Relaxed structures from a DFT study of one Ne atom in hydrogenated amorphous silicon, with 10% H (modelled as H12Si108)

They can include metastable forms, forms that only their symmetry keeps from distorting, and reference structures, such as a clean host or a free molecule. Many lattices were held, and may come from another functional. Learned potentials proposed many of the starting structures, and made any amorphous part.

A cell of the film with one added Ne (12 H, 1 Ne and 108 Si atoms), relaxed in r2SCAN+rVV10:
121
Lattice="13.5731 0.2809 -0.1255 0.2768 13.2642 -0.0296 -0.1275 -0.0315 12.9481" pbc="T T T"
Si 12.756 11.524 0.022
Si 0.353 1.567 0.089
Si 2.942 10.123 0.094
H 12.339 10.103 0.142
H 11.32 1.023 0.16
Si 1.532 3.51 0.349
Si 7.275 3.377 0.469
Si 10.774 2.331 0.617
H 12.472 7.916 0.578
H 11.874 3.328 0.713
Si 8.749 8.697 1.048
Si 6.837 7.284 1.141
Si 0.285 7.331 1.165
Si 9.035 12.714 1.189
Si 3.378 2.33 1.272
Si 7.149 1.16 1.385
Si 7.63 10.776 1.351
H 11.902 5.932 1.838
Si 0.863 5.166 1.868
Si 3.119 5.794 1.884
Si 7.435 5.126 1.971
Si 2.93 11.343 2.139
Si 12.783 12.33 2.222
Si 0.18 0.793 2.383
H 11.4 9.575 2.433
Si 2.59 0.472 2.503
Si 10.409 1.955 2.849
Si 10.331 8.588 2.791
Si 3.933 3.922 2.94
Si 10.534 12.876 2.934
Si 11.171 6.408 3.043
Si 1.093 8.52 3.01
Si 5.694 8.088 3.086
Si 3.349 7.647 3.236
Si 0.92 10.805 3.313
Si 6.534 10.26 3.408
Si 9.287 5.203 3.46
Si 6.531 0.777 3.612
Si 5.971 4.593 3.722
Si 12.565 2.46 3.754
Si 4.434 11.071 3.898
Si 0.271 4.178 4.01
Si 4.317 0.117 4.174
Si 9.101 3.056 4.414
Si 8.772 12.825 4.576
Si 6.818 2.77 4.8
Si 6.349 6.629 4.822
Si 2.519 4.084 4.857
Si 12.576 6.145 4.917
Si 0.587 7.514 5.023
Si 9.564 8.923 4.997
Si 8.639 6.692 5.127
Si 2.682 6.529 5.228
Si 7.947 10.661 5.264
Si 1.177 11.1 5.661
Si 9.617 1.267 5.855
Si 11.967 1.505 5.87
Si 3.446 10.382 5.927
Si 4.425 0.685 6.434
Si 13.691 9.453 6.46
Ne 11.101 11.859 6.547
Si 11.359 8.955 6.578
Si 3.035 2.621 6.669
Si 3.553 8.117 6.703
Si 0.366 13.074 6.764
Si 5.584 7.166 6.917
Si 6.187 2.175 7.045
Si 11.632 6.663 7.036
Si 9.406 5.943 7.182
Si 6.841 10.778 7.416
Si 4.605 11.76 7.468
Si 1.37 1.553 7.811
Si 8.392 1.825 7.765
Si 11.56 2.653 7.916
Si 4.521 3.427 8.269
Si 9.544 3.823 8.273
Si 6.577 8.65 8.384
Si 4.801 5.735 8.617
Si 8.699 7.692 8.585
Si 10.225 9.522 8.55
Si 0.892 8.46 8.779
Si 13.444 12.752 8.85
Si 3.171 7.593 8.947
Si 8.627 11.287 8.873
Si 13.538 3.159 9.007
Si 12.791 7.142 9.101
Si 8.941 0.28 9.419
Si 11.284 0.856 9.53
Si 3.315 11.578 9.462
Si 1.677 0.233 9.677
Si 1.107 10.614 9.729
Si 0.272 4.967 10.12
Si 4.959 8.572 10.24
Si 11.337 8.61 10.41
Si 9.761 4.554 10.517
Si 6.361 5.598 10.456
Si 3.949 2.953 10.574
Si 8.513 6.512 10.563
Si 7.594 1.438 11.008
Si 12.515 2.246 10.98
Si 8.321 10.451 11.05
H 12.344 9.49 11.063
Si 6.165 3.418 11.232
Si 11.984 4.526 11.239
H 1.187 8.214 11.265
Si 4.393 10.541 11.324
Si 2.28 4.518 11.38
H 9.471 11.206 11.645
Si 9.303 8.366 11.727
Si 1.801 0.217 11.971
Si 5.448 7.036 12.026
Si 1.145 11.298 12.003
Si 8.999 2.958 12.103
H 11.634 12.173 12.089
Si 3.917 1.215 12.183
Si 6.446 11.208 12.246
Si 6.057 0.266 12.394
H 11.951 5.106 12.615
Si 3.325 6.255 12.574
Si 1.808 7.997 12.618
H 9.524 12.742 12.784

A cell of the film with one added Ne (12 H, 1 Ne and 108 Si atoms), relaxed in r2SCAN+rVV10:
121
Lattice="13.5731 0.2809 -0.1255 0.2768 13.2642 -0.0296 -0.1275 -0.0315 12.9481" pbc="T T T"
Si 12.753 11.527 0.016
Si 0.361 1.563 0.086
Si 2.944 10.121 0.083
H 12.334 10.107 0.136
H 11.32 1.035 0.168
Si 1.532 3.512 0.348
Si 7.285 3.383 0.482
Si 10.791 2.346 0.64
H 12.473 7.914 0.574
H 11.903 3.328 0.746
Si 8.748 8.7 1.036
Si 6.842 7.28 1.141
Si 0.285 7.326 1.162
Si 9.039 12.711 1.2
Si 3.375 2.334 1.275
Si 7.627 10.776 1.343
Si 7.17 1.17 1.42
H 11.896 5.924 1.833
Si 0.859 5.161 1.872
Si 3.117 5.788 1.886
Si 7.438 5.125 1.985
Si 2.93 11.342 2.124
Si 12.783 12.329 2.216
Si 0.181 0.791 2.382
H 11.406 9.565 2.425
Si 2.591 0.47 2.497
Si 10.33 8.584 2.778
Si 10.409 1.942 2.864
Si 3.931 3.92 2.947
Si 10.539 12.862 2.945
Si 11.165 6.402 3.037
Si 1.096 8.518 3.003
Si 5.694 8.082 3.084
Si 3.349 7.642 3.235
Si 0.921 10.804 3.299
Si 6.532 10.255 3.398
Si 9.293 5.183 3.474
Si 6.542 0.768 3.635
Si 5.971 4.588 3.729
Si 12.564 2.443 3.769
Si 4.433 11.067 3.88
Si 0.26 4.172 4.018
Si 4.318 0.113 4.165
Si 9.11 3.031 4.441
Si 8.785 12.797 4.593
Si 6.822 2.769 4.809
Si 6.351 6.627 4.822
Si 2.511 4.08 4.86
Si 12.569 6.154 4.912
Si 0.585 7.516 5.015
Si 9.56 8.921 4.982
Si 8.642 6.688 5.125
Si 2.676 6.522 5.226
Si 7.938 10.644 5.26
Si 1.176 11.096 5.645
Si 9.616 1.22 5.888
Si 11.96 1.473 5.883
Si 3.434 10.357 5.893
Si 4.412 0.676 6.421
Si 13.693 9.462 6.45
Si 11.353 9.019 6.56
Si 3.025 2.614 6.67
Si 3.552 8.105 6.698
Si 0.357 13.049 6.771
Si 5.587 7.164 6.918
Si 6.176 2.175 7.041
Si 11.623 6.712 7.023
Si 9.41 5.958 7.182
Si 6.826 10.777 7.405
Si 4.572 11.729 7.428
Si 1.36 1.543 7.809
Si 8.383 1.834 7.778
Si 11.559 2.646 7.918
Si 4.51 3.425 8.271
Si 9.549 3.832 8.271
Si 6.574 8.653 8.383
Si 10.223 9.562 8.536
Si 4.801 5.733 8.617
Si 8.705 7.715 8.575
Si 0.887 8.456 8.772
Si 3.172 7.596 8.946
Si 8.614 11.311 8.86
Si 13.428 12.737 8.853
Si 13.537 3.157 9.008
Si 12.784 7.148 9.092
Si 8.938 0.297 9.439
Si 3.287 11.544 9.434
Ne 5.551 0.162 9.454
Si 11.28 0.856 9.535
Si 1.672 0.214 9.668
Si 1.086 10.599 9.734
Si 0.269 4.972 10.115
Si 4.963 8.574 10.242
Si 11.334 8.632 10.393
Si 9.767 4.571 10.514
Si 6.369 5.599 10.455
Si 3.958 2.965 10.585
Si 8.516 6.529 10.55
Si 12.514 2.246 10.983
Si 8.314 10.471 11.04
Si 7.636 1.457 11.065
H 12.344 9.504 11.053
Si 6.18 3.419 11.24
Si 11.987 4.529 11.239
H 1.19 8.207 11.262
Si 4.39 10.549 11.311
Si 2.279 4.523 11.379
H 9.465 11.227 11.632
Si 9.3 8.385 11.713
Si 1.812 0.215 11.963
Si 5.452 7.033 12.026
Si 1.143 11.298 12.001
Si 9.025 2.995 12.13
H 11.634 12.178 12.082
Si 3.926 1.224 12.195
Si 6.441 11.229 12.243
Si 6.072 0.288 12.442
H 11.952 5.106 12.616
Si 3.328 6.254 12.577
Si 1.81 7.994 12.616
H 9.532 12.746 12.797

A cell of the film with one added Ne (12 H, 1 Ne and 108 Si atoms), relaxed in r2SCAN+rVV10:
121
Lattice="13.5731 0.2809 -0.1255 0.2768 13.2642 -0.0296 -0.1275 -0.0315 12.9481" pbc="T T T"
Si 12.755 11.52 0.023
Si 0.348 1.568 0.086
Si 2.939 10.12 0.094
H 11.322 1.03 0.158
H 12.347 10.097 0.152
Si 1.526 3.511 0.351
Ne 10.029 5.83 0.401
Si 7.279 3.381 0.472
Si 10.769 2.336 0.614
H 12.466 7.899 0.579
H 11.859 3.345 0.703
Si 8.745 8.706 1.037
Si 6.842 7.275 1.146
Si 0.281 7.32 1.164
Si 9.033 12.714 1.189
Si 3.373 2.331 1.271
Si 7.625 10.778 1.347
Si 7.149 1.162 1.388
Si 0.862 5.161 1.88
Si 3.12 5.788 1.884
H 11.964 5.936 1.936
Si 7.434 5.116 1.995
Si 2.929 11.341 2.136
Si 12.783 12.33 2.221
Si 0.177 0.793 2.38
H 11.405 9.567 2.434
Si 2.588 0.471 2.502
Si 10.408 1.95 2.849
Si 10.33 8.585 2.786
Si 3.931 3.918 2.944
Si 10.534 12.87 2.933
Si 1.088 8.514 3.007
Si 11.177 6.411 3.104
Si 5.692 8.083 3.084
Si 3.347 7.643 3.234
Si 0.919 10.8 3.306
Si 6.528 10.256 3.401
Si 9.294 5.184 3.489
Si 6.536 0.771 3.616
Si 5.967 4.585 3.737
Si 12.562 2.448 3.761
Si 4.433 11.07 3.895
Si 0.264 4.174 4.03
Si 4.319 0.116 4.172
Si 9.107 3.029 4.435
Si 8.779 12.8 4.579
Si 6.821 2.762 4.809
Si 6.347 6.629 4.825
Si 2.517 4.082 4.861
Si 12.583 6.147 4.959
Si 0.59 7.516 5.025
Si 9.558 8.927 4.989
Si 8.638 6.693 5.131
Si 2.685 6.528 5.228
Si 7.936 10.65 5.26
Si 1.184 11.095 5.651
Si 9.617 1.218 5.874
Si 11.96 1.468 5.871
Si 3.449 10.38 5.924
Si 4.426 0.682 6.432
Si 13.699 9.464 6.456
Si 11.357 9.022 6.564
Si 3.033 2.614 6.668
Si 3.554 8.116 6.703
Si 0.357 13.046 6.762
Si 5.585 7.168 6.92
Si 11.625 6.719 7.05
Si 6.183 2.173 7.051
Si 9.411 5.964 7.184
Si 6.832 10.784 7.411
Si 4.599 11.761 7.466
Si 1.367 1.532 7.794
Si 8.392 1.835 7.766
Si 11.561 2.64 7.907
Si 4.514 3.425 8.272
Si 9.555 3.833 8.261
Si 6.572 8.659 8.384
Si 10.229 9.562 8.541
Si 4.797 5.734 8.615
Si 8.703 7.723 8.57
Si 0.893 8.465 8.78
Si 13.43 12.737 8.846
Si 3.17 7.594 8.947
Si 8.62 11.311 8.857
Si -0.028 2.866 9.112
Si 12.788 7.158 9.109
Si 8.933 0.295 9.422
Si 11.278 0.851 9.527
Si 3.311 11.576 9.461
Si 1.666 0.225 9.671
Si 1.106 10.613 9.733
Si 0.283 4.964 10.079
Si 4.959 8.573 10.243
Si 6.364 5.603 10.449
Si 11.332 8.636 10.406
Si 9.765 4.559 10.506
Si 8.514 6.528 10.537
Si 3.946 2.959 10.578
Si 7.581 1.441 11.009
Si 12.524 2.236 10.963
Si 8.31 10.476 11.034
H 12.336 9.514 11.065
Si 6.162 3.426 11.236
Si 12.003 4.513 11.198
H 1.186 8.212 11.265
Si 4.388 10.54 11.324
Si 2.271 4.519 11.377
H 9.461 11.228 11.632
Si 9.284 8.395 11.704
Si 1.797 0.218 11.966
Si 5.45 7.031 12.028
Si 1.143 11.298 12.005
Si 8.996 2.956 12.092
H 11.628 12.16 12.09
Si 3.912 1.217 12.182
Si 6.438 11.215 12.244
Si 6.049 0.271 12.401
H 12.064 5.071 12.577
Si 3.324 6.252 12.573
Si 1.805 7.993 12.619
H 9.524 12.744 12.786

A cell of the film with one added Ne (12 H, 1 Ne and 108 Si atoms), relaxed in r2SCAN+rVV10:
121
Lattice="13.5731 0.2809 -0.1255 0.2768 13.2642 -0.0296 -0.1275 -0.0315 12.9481" pbc="T T T"
Si 12.984 11.555 0.013
Si 0.358 1.573 0.099
Si 2.994 10.11 0.122
H 12.881 10.078 0.14
H 11.311 1.003 0.17
Si 1.52 3.524 0.366
Si 7.272 3.38 0.485
Ne 10.639 10.494 0.502
Si 10.777 2.317 0.632
H 12.447 7.913 0.61
H 11.884 3.305 0.727
Si 8.679 8.651 1.078
Si 0.265 7.338 1.19
Si 6.784 7.25 1.17
Si 9.002 12.728 1.21
Si 3.375 2.35 1.286
Si 7.131 1.172 1.411
Si 7.599 10.766 1.369
Si 0.845 5.171 1.893
Si 3.102 5.804 1.898
H 11.883 5.901 1.863
Si 7.422 5.109 2.004
Si 2.934 11.348 2.155
Si 12.808 12.343 2.218
Si 0.191 0.807 2.398
Si 2.601 0.48 2.51
H 11.387 9.496 2.506
Si 10.287 8.534 2.821
Si 10.41 1.943 2.865
Si 10.54 12.866 2.928
Si 3.916 3.935 2.961
Si 1.075 8.531 3.031
Si 11.15 6.372 3.07
Si 5.665 8.077 3.113
Si 3.323 7.649 3.261
Si 0.923 10.816 3.332
Si 6.506 10.249 3.419
Si 9.272 5.17 3.5
Si 6.534 0.76 3.637
Si 12.561 2.452 3.78
Si 5.958 4.575 3.75
Si 4.419 11.071 3.924
Si 0.254 4.181 4.042
Si 4.316 0.116 4.19
Si 9.097 3.017 4.445
Si 8.79 12.787 4.587
Si 6.812 2.753 4.824
Si 6.332 6.615 4.843
Si 2.504 4.092 4.877
Si 12.559 6.153 4.944
Si 0.564 7.527 5.042
Si 9.536 8.901 5.021
Si 8.621 6.67 5.155
Si 2.657 6.536 5.252
Si 7.93 10.64 5.265
Si 1.174 11.106 5.679
Si 9.614 1.211 5.89
Si 11.954 1.475 5.893
Si 3.435 10.385 5.951
Si 4.417 0.69 6.447
Si 13.68 9.471 6.48
Si 11.34 9.019 6.59
Si 3.025 2.625 6.681
Si 3.538 8.12 6.723
Si 0.353 13.06 6.79
Si 5.569 7.17 6.932
Si 6.18 2.172 7.067
Si 11.617 6.715 7.058
Si 9.404 5.951 7.207
Si 6.829 10.783 7.411
Si 4.605 11.769 7.474
Si 1.356 1.56 7.815
Si 8.388 1.826 7.783
Si 11.553 2.643 7.932
Si 4.513 3.435 8.278
Si 9.544 3.826 8.289
Si 6.568 8.657 8.389
Si 4.785 5.741 8.629
Si 8.695 7.713 8.589
Si 10.215 9.557 8.569
Si 0.882 8.476 8.806
Si 8.603 11.305 8.867
Si 13.445 12.758 8.88
Si 13.528 3.168 9.017
Si 3.159 7.597 8.969
Si 12.77 7.17 9.134
Si 8.933 0.287 9.441
Si 3.332 11.594 9.469
Si 11.278 0.856 9.554
Si 1.689 0.251 9.68
Si 1.134 10.633 9.739
Si 0.251 4.981 10.132
Si 4.959 8.573 10.249
Si 11.298 8.626 10.445
Si 9.751 4.561 10.534
Si 6.348 5.609 10.463
Si 3.954 2.992 10.586
Si 8.495 6.519 10.557
Si 7.594 1.45 11.028
Si 12.512 2.253 10.994
Si 8.29 10.46 11.038
H 12.283 9.503 11.136
Si 6.172 3.435 11.243
Si 11.972 4.53 11.257
H 1.149 8.256 11.293
Si 4.407 10.541 11.33
Si 2.26 4.532 11.393
H 9.438 11.26 11.566
Si 9.246 8.361 11.743
Si 1.858 0.29 11.967
Si 5.424 7.03 12.039
Si 1.306 11.373 11.988
Si 9.002 2.963 12.125
H 11.777 12.02 12.057
Si 3.95 1.272 12.196
Si 6.441 11.222 12.257
Si 6.059 0.279 12.412
H 11.939 5.104 12.636
Si 3.293 6.274 12.584
Si 1.779 8.02 12.637
H 9.484 12.742 12.8

A cell of the film with one added Ne (12 H, 1 Ne and 108 Si atoms), relaxed in r2SCAN+rVV10:
121
Lattice="13.5731 0.2809 -0.1255 0.2768 13.2642 -0.0296 -0.1275 -0.0315 12.9481" pbc="T T T"
Si 12.752 11.51 -0.009
H 11.314 1.012 0.129
Si 0.345 1.558 0.057
Si 2.935 10.115 0.062
H 12.349 10.085 0.118
Si 1.525 3.501 0.318
Si 7.27 3.369 0.436
H 12.465 7.904 0.545
Si 10.771 2.322 0.585
H 11.872 3.317 0.68
Si 8.743 8.689 1.015
Si 0.277 7.32 1.132
Si 6.832 7.274 1.109
Si 3.371 2.32 1.239
Si 9.029 12.706 1.155
Si 7.624 10.768 1.316
Si 7.142 1.151 1.351
Si 0.856 5.157 1.835
H 11.897 5.92 1.807
Si 7.43 5.117 1.939
Si 3.112 5.785 1.851
Si 2.922 11.334 2.108
Si 12.776 12.321 2.189
Si 0.172 0.784 2.35
H 11.395 9.563 2.399
Si 2.582 0.463 2.471
Si 10.404 1.947 2.817
Si 10.326 8.577 2.758
Si 3.926 3.913 2.908
Si 10.527 12.868 2.901
Si 11.165 6.397 3.011
Si 1.085 8.51 2.978
Si 5.688 8.079 3.053
Si 3.343 7.638 3.204
Si 0.912 10.796 3.282
Si 9.281 5.192 3.428
Si 6.528 10.251 3.374
Si 6.523 0.768 3.578
Si 12.559 2.451 3.722
Si 5.965 4.584 3.689
Si 4.428 11.063 3.866
Si 0.265 4.168 3.978
Si 4.31 0.109 4.142
Si 9.094 3.046 4.382
Si 8.764 12.817 4.542
Si 6.811 2.761 4.767
Si 2.513 4.074 4.825
Si 6.343 6.621 4.789
Si 12.57 6.135 4.885
Si 0.582 7.503 4.991
Si 9.559 8.912 4.964
Si 8.633 6.682 5.095
Si 2.677 6.519 5.196
Si 7.942 10.651 5.23
Si 1.171 11.09 5.63
Si 9.611 1.257 5.824
Si 11.961 1.497 5.839
Si 3.44 10.373 5.895
Si 4.418 0.675 6.402
Si 13.687 9.442 6.428
Ne 11.147 11.809 6.357
Si 11.355 8.941 6.545
Si 3.028 2.612 6.638
Si 3.547 8.107 6.671
Si 0.359 13.065 6.732
Si 5.579 7.158 6.885
Si 6.18 2.166 7.013
Si 11.627 6.651 7.006
Si 9.4 5.935 7.15
Si 6.836 10.77 7.382
Si 4.6 11.751 7.436
Si 8.386 1.818 7.732
Si 1.363 1.545 7.779
Si 11.555 2.645 7.884
Si 4.514 3.419 8.237
Si 9.538 3.815 8.242
Si 6.572 8.642 8.351
Si 10.223 9.516 8.515
Si 4.796 5.726 8.584
Si 8.696 7.686 8.553
Si 0.887 8.449 8.747
Si 8.624 11.28 8.836
Si 13.435 12.739 8.816
Si 3.166 7.583 8.915
Si 13.532 3.151 8.976
Si 12.785 7.133 9.071
Si 8.936 0.273 9.385
Si 3.308 11.568 9.429
Si 11.277 0.848 9.497
Si 1.668 0.223 9.643
Si 1.101 10.603 9.697
Si 0.266 4.959 10.091
Si 4.954 8.564 10.207
Si 6.357 5.591 10.424
Si 11.332 8.603 10.377
Si 3.943 2.946 10.543
Si 9.756 4.547 10.485
Si 8.509 6.505 10.53
Si 12.509 2.237 10.948
Si 7.589 1.43 10.975
H 12.339 9.483 11.031
Si 8.316 10.444 11.014
Si 6.16 3.411 11.2
Si 11.977 4.517 11.208
H 1.18 8.206 11.233
Si 2.274 4.509 11.349
Si 4.386 10.532 11.292
H 9.465 11.199 11.611
Si 9.298 8.36 11.694
Si 1.794 0.209 11.938
Si 5.443 7.027 11.994
Si 1.139 11.29 11.97
Si 3.911 1.206 12.15
Si 8.996 2.949 12.07
H 11.621 12.146 12.058
Si 6.441 11.2 12.211
Si 6.051 0.258 12.36
Si 3.319 6.248 12.543
H 11.943 5.096 12.585
Si 1.801 7.989 12.586
H 9.516 12.735 12.75

A cell of the film with one added Ne (12 H, 1 Ne and 108 Si atoms), relaxed in r2SCAN+rVV10:
121
Lattice="13.0923 -0.1068 0.4186 -0.1023 13.1515 -0.1951 0.4196 -0.1973 13.6696" pbc="T T T"
Si 6.389 7.104 0.101
H 3.502 3.295 0.32
H 6.926 0.472 0.448
Si 9.198 2.644 0.429
Si 2.081 5.987 0.363
Si 12.291 4.699 0.596
Si 4.518 8.496 0.64
Si 8.836 10.151 0.568
Si 4.952 10.797 0.653
Si 9.519 12.302 1.131
Si 5.888 5.056 1.35
Si 11.373 2.688 1.383
Si 3.587 4.356 1.366
Si 0.166 6.325 1.707
Si 3.107 11.761 1.716
Si 11.78 12.342 1.736
Si 6.843 10.59 1.843
Si 7.865 3.865 1.898
Si 9.302 5.778 2.041
Si 7.817 7.532 1.987
Si 12.927 10.197 1.951
Si 9.677 8.936 2.348
Si 11.894 8.191 2.611
Si 4.315 7.935 2.92
Si 8.077 12.166 2.92
Si 1.466 10.792 3.129
Si 3.316 0.643 3.155
Si 6.111 6.506 3.177
Si 2.823 3.034 3.303
Si 11.687 2.561 3.718
Si 5.846 9.505 3.721
Si 0.776 5.996 3.98
Si 1.216 12.976 3.977
Si 12.137 0.235 4.058
Si 7.793 2.944 4.086
Si 9.274 10.53 4.082
Si 0.605 3.628 4.221
Si 10.022 5.996 4.356
Si 7.363 0.669 4.506
Si 2.745 7.351 4.562
Si 5.045 0.145 4.821
Si 11.978 7.285 4.796
Si 9.919 3.712 4.873
Si 1.595 9.346 4.993
Si 7.717 9.176 5.175
Si 4.917 11.026 5.274
Si 10.638 12.051 5.261
Si 3.83 3.327 5.416
Si 6.194 3.825 5.548
Si 6.36 6.116 5.463
Si 8.506 7.1 5.881
Si 1.982 12.807 6.16
Si 8.787 0.054 6.296
Si 4.306 6.857 6.415
Si 2.876 10.673 6.38
Si 3.888 1.219 6.532
Si 12.66 8.756 6.522
Si 6.423 10.172 6.837
Si 12.921 3.352 6.942
Si 11.629 10.875 7.047
Si 10.556 3.534 7.103
Si 3.133 4.89 7.056
Si 8.97 1.915 7.706
Si 6.952 3.232 7.688
Si 7.91 11.684 7.7
Si 0.883 5.229 7.771
Si 13.217 12.455 7.895
Si 5.442 8.346 7.997
Si 9.218 7.902 8.12
Si 9.664 10.261 8.266
Si 13.063 1.57 8.446
Si 5.165 1.91 8.391
Si 13.013 7.261 8.394
Si 2.46 10.174 8.687
H 4.532 6.212 8.817
Si 3.618 3.547 8.93
H 7.491 12.521 8.853
Si 10.291 4.705 9.146
Si 7.239 7.251 9.244
H 5.309 12.048 9.352
H 5.478 0.942 9.472
Si 1.648 2.438 9.475
Si 6.805 4.925 9.482
Si 10.916 6.911 9.474
Si 1.059 11.874 9.478
Si 1.345 8.272 9.61
Si 4.301 9.287 9.761
Si 9.201 1.581 9.988
Si 0.752 4.501 10.144
Si 4.5 5.407 10.096
Si 11.541 1.558 10.214
H 7.095 10.81 10.447
Si 5.623 11.049 10.408
H 3.685 0.319 10.489
Si 8.583 3.868 10.548
Si 10.007 10.765 10.521
Si 2.227 0.564 10.696
Si 11.628 3.756 10.829
Si 3.321 7.43 10.816
Si 12.288 11.049 11.104
Si 9.4 -0.222 11.504
Si 7.331 7.888 11.602
H 6.27 8.935 11.766
Si 13.057 8.959 11.841
Si 11.12 7.543 11.9
Si 11.723 0.038 12.045
Ne 5.912 2.481 12.083
Si 9.34 9.061 12.056
Si 9.918 4.065 12.441
Si 1.474 4.466 12.399
Si 4.831 11.797 12.434
H 2.109 3.115 12.474
H 5.241 0.083 12.893
Si 1.928 0.545 12.983
Si 3.043 7.828 13.102
Si 1.408 9.533 13.228
Si 2.612 11.558 13.19
Si 8.764 0.337 13.638
Si 10.88 5.809 13.604
H 2.923 1.373 13.723
Si 12.812 0.648 14.024

A cell of the film with one added Ne (12 H, 1 Ne and 108 Si atoms), relaxed in r2SCAN+rVV10:
121
Lattice="13.0923 -0.1068 0.4186 -0.1023 13.1515 -0.1951 0.4196 -0.1973 13.6696" pbc="T T T"
Si 6.389 7.117 0.104
H 3.506 3.317 0.31
H 6.97 0.342 0.382
Si 9.184 2.634 0.429
Si 2.075 5.995 0.364
Si 12.287 4.694 0.597
Si 4.519 8.509 0.641
Si 8.837 10.147 0.567
Si 4.95 10.815 0.655
Si 9.538 12.291 1.132
Si 5.887 5.072 1.347
Ne 5.477 1.731 1.44
Si 11.363 2.683 1.38
Si 3.583 4.371 1.366
Si 0.158 6.325 1.706
Si 3.101 11.77 1.721
Si 11.793 12.338 1.736
Si 6.843 10.597 1.84
Si 7.867 3.878 1.897
Si 9.305 5.784 2.04
Si 7.818 7.537 1.99
Si 12.933 10.193 1.952
Si 9.676 8.938 2.352
Si 11.891 8.191 2.612
Si 4.314 7.944 2.919
Si 8.081 12.173 2.913
Si 1.464 10.791 3.134
Si 3.271 0.637 3.182
Si 6.11 6.515 3.178
Si 2.812 3.035 3.302
Si 11.682 2.562 3.715
Si 5.845 9.513 3.72
Si 0.772 5.999 3.978
Si 1.189 12.965 3.998
Si 12.124 0.235 4.059
Si 7.789 2.949 4.084
Si 9.269 10.535 4.081
Si 0.599 3.632 4.219
Si 10.022 5.998 4.355
Si 7.356 0.672 4.5
Si 2.745 7.351 4.56
Si 5.035 0.146 4.821
Si 11.977 7.288 4.798
Si 9.916 3.715 4.872
Si 1.595 9.344 4.996
Si 7.713 9.179 5.174
Si 4.916 11.029 5.276
Si 10.629 12.053 5.263
Si 3.824 3.327 5.415
Si 6.19 3.827 5.547
Si 6.357 6.117 5.463
Si 8.504 7.102 5.879
Si 1.978 12.803 6.171
Si 8.778 0.054 6.293
Si 4.304 6.858 6.414
Si 2.877 10.67 6.382
Si 3.883 1.22 6.535
Si 12.659 8.757 6.524
Si 6.42 10.172 6.839
Si 12.92 3.353 6.939
Si 11.627 10.877 7.045
Si 10.554 3.536 7.101
Si 3.131 4.891 7.055
Si 8.969 1.916 7.7
Si 6.95 3.231 7.687
Si 7.908 11.683 7.701
Si 0.881 5.229 7.77
Si 13.214 12.452 7.905
Si 5.443 8.344 7.997
Si 9.217 7.9 8.118
Si 9.663 10.258 8.261
Si 13.069 1.571 8.441
Si 5.163 1.911 8.391
Si 13.012 7.26 8.395
Si 2.464 10.171 8.688
H 4.532 6.213 8.816
Si 3.617 3.549 8.929
H 7.492 12.52 8.856
Si 10.284 4.703 9.149
Si 7.239 7.248 9.245
H 5.31 12.047 9.351
H 5.478 0.943 9.472
Si 1.648 2.439 9.476
Si 6.803 4.922 9.482
Si 10.914 6.909 9.473
Si 1.066 11.869 9.482
Si 1.347 8.269 9.61
Si 4.305 9.285 9.762
Si 9.209 1.578 9.979
Si 0.751 4.502 10.144
Si 4.499 5.407 10.095
Si 11.549 1.564 10.207
Si 5.624 11.048 10.408
H 3.685 0.319 10.487
H 7.097 10.815 10.45
Si 10.021 10.754 10.514
Si 8.576 3.858 10.553
Si 2.228 0.565 10.697
Si 11.627 3.758 10.83
Si 3.323 7.429 10.817
Si 12.298 11.041 11.103
Si 9.43 -0.232 11.48
Si 7.333 7.89 11.602
H 6.276 8.941 11.763
Si 13.062 8.952 11.844
Si 11.122 7.539 11.9
Si 11.746 0.039 12.031
Si 9.344 9.06 12.054
Si 9.916 4.057 12.443
Si 1.472 4.47 12.4
Si 4.831 11.808 12.43
H 2.111 3.121 12.475
H 5.242 0.101 12.86
Si 1.93 0.552 12.985
Si 3.046 7.833 13.102
Si 1.411 9.535 13.228
Si 2.612 11.564 13.191
Si 8.803 0.307 13.611
Si 10.877 5.805 13.601
H 2.928 1.377 13.725
Si 12.814 0.648 14.022
